Relaxed structures from a DFT study of these cases:
- Zn (P63/mmc)
- pseudomorphic Zn on Cu(100)

They can include metastable forms and reference structures, such as a clean host or a free molecule. Learned potentials proposed many of the starting structures, and made any amorphous part.

Whole layers (Cu9Zn), relaxed in r2SCAN+rVV10 with the first 2 atoms held:
10
Lattice="2.5177 0 0 0 2.5177 0 0 0 36.2" pbc="T T F"
Cu 0 0 2
Cu 1.259 1.259 3.78
Cu 0 0 5.567
Cu 1.259 1.259 7.353
Cu 0 0 9.136
Cu 1.259 1.259 10.919
Cu 0 0 12.7
Cu 1.259 1.259 14.481
Cu 0 0 16.267
Zn 1.259 1.259 18.148

Whole layers (Cu9Zn), relaxed in PBEsol with the first 2 atoms held:
10
Lattice="2.52 0 0 0 2.52 0 0 0 36.2326" pbc="T T F"
Cu 0 0 2.002
Cu 1.26 1.26 3.784
Cu 0 0 5.569
Cu 1.26 1.26 7.355
Cu 0 0 9.138
Cu 1.26 1.26 10.922
Cu 2.52 2.52 12.703
Cu 1.26 1.26 14.485
Cu 2.52 2.52 16.271
Zn 1.259 1.259 18.148

Whole layers (Cu9Zn), relaxed in rev-vdW-DF2 with the first 2 atoms held:
10
Lattice="2.5511 0 0 0 2.5511 0 0 0 36.68" pbc="T T F"
Cu 0 0 2.026
Cu 1.276 1.276 3.83
Cu 0 0 5.639
Cu 1.276 1.276 7.447
Cu 0 0 9.252
Cu 1.275 1.275 11.058
Cu 2.551 2.551 12.862
Cu 1.275 1.275 14.666
Cu 2.55 2.55 16.473
Zn 1.274 1.274 18.399

Whole layers (Cu9Zn), relaxed in RPBE with the first 2 atoms held:
10
Lattice="2.5973 0 0 0 2.5973 0 0 0 37.3439" pbc="T T F"
Cu 0 0 2.063
Cu 1.299 1.299 3.9
Cu 0 0 5.741
Cu 1.298 1.298 7.582
Cu 0 0 9.421
Cu 1.298 1.298 11.26
Cu 0 0 13.097
Cu 1.298 1.298 14.933
Cu 0 0 16.772
Zn 1.298 1.298 18.727

Whole layers (Cu9Zn2), relaxed in r2SCAN+rVV10 with the first 2 atoms held:
11
Lattice="2.5177 0 0 0 2.5177 0 0 0 36.2" pbc="T T F"
Cu 0 0 2
Cu 1.259 1.259 3.78
Cu 0 0 5.57
Cu 1.259 1.259 7.356
Cu 0 0 9.139
Cu 1.259 1.259 10.922
Cu 0 0 12.702
Cu 1.259 1.259 14.482
Cu 0 0 16.277
Zn 1.259 1.259 18.145
Zn 0 0 20.284

Whole layers (Cu9Zn2), relaxed in PBEsol with the first 2 atoms held:
11
Lattice="2.52 0 0 0 2.52 0 0 0 36.2326" pbc="T T F"
Cu 0 0 2.002
Cu 1.26 1.26 3.784
Cu 0 0 5.571
Cu 1.26 1.26 7.357
Cu 0 0 9.14
Cu 1.26 1.26 10.923
Cu 0 0 12.704
Cu 1.26 1.26 14.484
Cu 0 0 16.279
Zn 1.26 1.26 18.145
Zn 0.001 0.001 20.291

Whole layers (Cu9Zn2), relaxed in rev-vdW-DF2 with the first 2 atoms held:
11
Lattice="2.5511 0 0 0 2.5511 0 0 0 36.68" pbc="T T F"
Cu 0 0 2.026
Cu 1.276 1.276 3.83
Cu 0 0 5.642
Cu 1.275 1.275 7.452
Cu 0 0 9.258
Cu 1.275 1.275 11.065
Cu 2.551 2.551 12.868
Cu 1.275 1.275 14.672
Cu 2.551 2.551 16.49
Zn 1.275 1.275 18.395
Zn 2.551 2.551 20.638

Whole layers (Cu9Zn2), relaxed in RPBE with the first 2 atoms held:
11
Lattice="2.5973 0 0 0 2.5973 0 0 0 37.3439" pbc="T T F"
Cu 0 0 2.063
Cu 1.299 1.299 3.9
Cu 0 0 5.744
Cu 1.299 1.299 7.586
Cu 0 0 9.425
Cu 1.298 1.298 11.264
Cu 0 0 13.099
Cu 1.298 1.298 14.936
Cu 0 0 16.784
Zn 1.298 1.298 18.722
Zn 0 0 21.012

Whole layers (Cu9Zn3), relaxed in r2SCAN+rVV10 with the first 2 atoms held:
12
Lattice="2.5177 0 0 0 2.5177 0 0 0 36.2" pbc="T T F"
Cu 0 0 2
Cu 1.259 1.259 3.78
Cu 0.001 0.001 5.567
Cu 1.261 1.261 7.351
Cu 0.003 0.003 9.133
Cu 1.262 1.262 10.912
Cu 0.004 0.004 12.691
Cu 1.264 1.264 14.47
Cu 0.006 0.006 16.269
Zn 1.266 1.266 18.132
Zn 0.009 0.009 20.218
Zn 1.269 1.269 22.4

Whole layers (Cu9Zn3), relaxed in PBEsol with the first 2 atoms held:
12
Lattice="2.52 0 0 0 2.52 0 0 0 36.2326" pbc="T T F"
Cu 0 0 2.002
Cu 1.26 1.26 3.784
Cu 2.519 2.519 5.571
Cu 1.258 1.258 7.357
Cu 2.516 2.516 9.14
Cu 1.255 1.255 10.922
Cu 2.514 2.514 12.704
Cu 1.253 1.253 14.485
Cu 2.511 2.511 16.285
Zn 1.25 1.25 18.151
Zn 2.507 2.507 20.252
Zn 1.244 1.244 22.454

Whole layers (Cu9Zn3), relaxed in rev-vdW-DF2 with the first 2 atoms held:
12
Lattice="2.5511 0 0 0 2.5511 0 0 0 36.68" pbc="T T F"
Cu 0 0 2.026
Cu 1.276 1.276 3.83
Cu 0 0 5.639
Cu 1.276 1.276 7.446
Cu 0.001 0.001 9.251
Cu 1.277 1.277 11.054
Cu 0.002 0.002 12.856
Cu 1.278 1.278 14.66
Cu 0.003 0.003 16.481
Zn 1.281 1.281 18.376
Zn 0.008 0.008 20.555
Zn 1.286 1.286 22.881

Whole layers (Cu9Zn3), relaxed in RPBE with the first 2 atoms held:
12
Lattice="2.5973 0 0 0 2.5973 0 0 0 37.3439" pbc="T T F"
Cu 0 0 2.063
Cu 1.299 1.299 3.9
Cu 2.597 2.597 5.741
Cu 1.298 1.298 7.582
Cu 2.596 2.596 9.42
Cu 1.298 1.298 11.256
Cu 2.596 2.596 13.09
Cu 1.297 1.297 14.927
Cu 2.595 2.595 16.78
Zn 1.296 1.296 18.708
Zn 2.593 2.593 20.931
Zn 1.293 1.293 23.303

Whole layers (Cu9Zn), relaxed in r2SCAN+rVV10 with the first 2 atoms held:
10
Lattice="2.5177 0 0 0 2.5177 0 0 0 36.2" pbc="T T F"
Cu 0 0 2
Cu 1.259 1.259 3.78
Cu 0 0 5.567
Cu 1.259 1.259 7.352
Cu 0 0 9.133
Cu 1.259 1.259 10.915
Cu 0 0 12.695
Cu 1.259 1.259 14.491
Zn 0 0 16.355
Cu 1.259 1.259 18.165

Whole layers (Cu9Zn), relaxed in PBEsol with the first 2 atoms held:
10
Lattice="2.52 0 0 0 2.52 0 0 0 36.2326" pbc="T T F"
Cu 0 0 2.002
Cu 1.26 1.26 3.784
Cu 0 0 5.57
Cu 1.26 1.26 7.356
Cu 0 0 9.139
Cu 1.26 1.26 10.923
Cu 0 0 12.705
Cu 1.26 1.26 14.501
Zn 0 0 16.365
Cu 1.26 1.26 18.173

Whole layers (Cu9Zn), relaxed in rev-vdW-DF2 with the first 2 atoms held:
10
Lattice="2.5511 0 0 0 2.5511 0 0 0 36.68" pbc="T T F"
Cu 0 0 2.026
Cu 1.276 1.276 3.83
Cu 0 0 5.639
Cu 1.276 1.276 7.448
Cu 0 0 9.253
Cu 1.276 1.276 11.059
Cu 0 0 12.863
Cu 1.276 1.276 14.681
Zn 0 0 16.572
Cu 1.276 1.276 18.413

Whole layers (Cu9Zn), relaxed in RPBE with the first 2 atoms held:
10
Lattice="2.5973 0 0 0 2.5973 0 0 0 37.3439" pbc="T T F"
Cu 0 0 2.063
Cu 1.299 1.299 3.9
Cu 0 0 5.741
Cu 1.299 1.299 7.582
Cu 0 0 9.42
Cu 1.299 1.299 11.258
Cu 0 0 13.095
Cu 1.299 1.299 14.945
Zn 0 0 16.867
Cu 1.299 1.299 18.73
